Relaxed structures: Ag(111) on Ti-ended Ti2SC(0001) (211 MAX structure)

The metal film is strained to fit the substrate, and the learned potential PET-MAD placed it. DFT then relaxed the substrate's upper half and the film's two nearest planes, with the rest of the film rigid.

The substrate's slab alone (14 C, 14 S and 28 Ti atoms), relaxed in r2SCAN+rVV10:
56
Lattice="1.5977 -8.302 0 7.9886 -2.7673 0 0 0 30.2075" pbc="T T F"
S 7.988 -10.147 5.5
S 3.195 -7.38 5.5
S 6.391 -7.38 5.5
S 1.597 -4.612 5.5
S 4.793 -4.612 5.5
S 7.988 -4.612 5.5
S 3.195 -1.845 5.5
Ti 6.39 -9.224 7.005
Ti 1.597 -6.457 7.005
Ti 4.792 -6.457 7.005
Ti 7.988 -6.457 7.005
Ti 3.194 -3.69 7.005
Ti 6.39 -3.69 7.005
Ti 1.597 -0.922 7.005
C 4.793 -8.302 8.258
C 7.988 -8.302 8.258
C 3.195 -5.535 8.258
C 6.391 -5.535 8.258
C 1.597 -2.767 8.258
C 4.793 -2.767 8.258
C 0 0 8.258
Ti 7.989 -10.147 9.351
Ti 3.195 -7.38 9.351
Ti 6.391 -7.38 9.351
Ti 1.598 -4.612 9.351
Ti 4.793 -4.612 9.351
Ti 7.989 -4.612 9.351
Ti 3.195 -1.845 9.351
S 6.391 -9.224 11.041
S 1.598 -6.457 11.041
S 4.793 -6.457 11.041
S 7.989 -6.457 11.041
S 3.195 -3.69 11.041
S 6.391 -3.69 11.041
S 1.598 -0.922 11.041
Ti 7.989 -10.147 12.718
Ti 3.196 -7.38 12.718
Ti 6.391 -7.38 12.718
Ti 1.598 -4.612 12.718
Ti 4.793 -4.612 12.718
Ti 7.989 -4.612 12.718
Ti 3.196 -1.845 12.718
C 4.793 -8.302 13.901
C 7.989 -8.302 13.901
C 3.195 -5.535 13.901
C 6.391 -5.535 13.901
C 1.598 -2.768 13.901
C 4.793 -2.768 13.901
C 0 0 13.901
Ti 6.39 -9.225 14.904
Ti 1.597 -6.458 14.904
Ti 4.793 -6.457 14.904
Ti 7.988 -6.457 14.904
Ti 3.195 -3.69 14.904
Ti 6.39 -3.69 14.904
Ti 1.597 -0.923 14.904

The strained film alone (36 Ag atoms), relaxed in r2SCAN+rVV10:
36
Lattice="1.5977 -8.302 0 7.9886 -2.7673 0 0 0 30.2075" pbc="T T F"
Ag 7.928 -8.94 17.073
Ag 5.265 -8.017 17.073
Ag 2.602 -7.095 17.073
Ag 7.396 -6.172 17.073
Ag 4.733 -5.25 17.073
Ag 2.07 -4.327 17.073
Ag 6.863 -3.405 17.073
Ag 4.2 -2.482 17.073
Ag 1.537 -1.56 17.073
Ag 8.996 -10.173 19.465
Ag 6.333 -9.25 19.465
Ag 3.67 -8.328 19.465
Ag 8.464 -7.406 19.465
Ag 5.801 -6.483 19.465
Ag 3.138 -5.561 19.465
Ag 7.931 -4.638 19.465
Ag 5.268 -3.716 19.465
Ag 2.605 -2.793 19.465
Ag 6.87 -7.714 21.842
Ag 4.207 -6.792 21.842
Ag 1.544 -5.869 21.842
Ag 6.337 -4.947 21.842
Ag 3.674 -4.024 21.842
Ag 1.011 -3.102 21.842
Ag 5.805 -2.18 21.842
Ag 3.142 -1.257 21.842
Ag 0.479 -0.335 21.842
Ag 7.935 -8.944 24.195
Ag 5.272 -8.022 24.195
Ag 2.609 -7.099 24.195
Ag 7.402 -6.177 24.195
Ag 4.739 -5.254 24.195
Ag 2.077 -4.332 24.195
Ag 6.87 -3.41 24.195
Ag 4.207 -2.487 24.195
Ag 1.544 -1.565 24.195
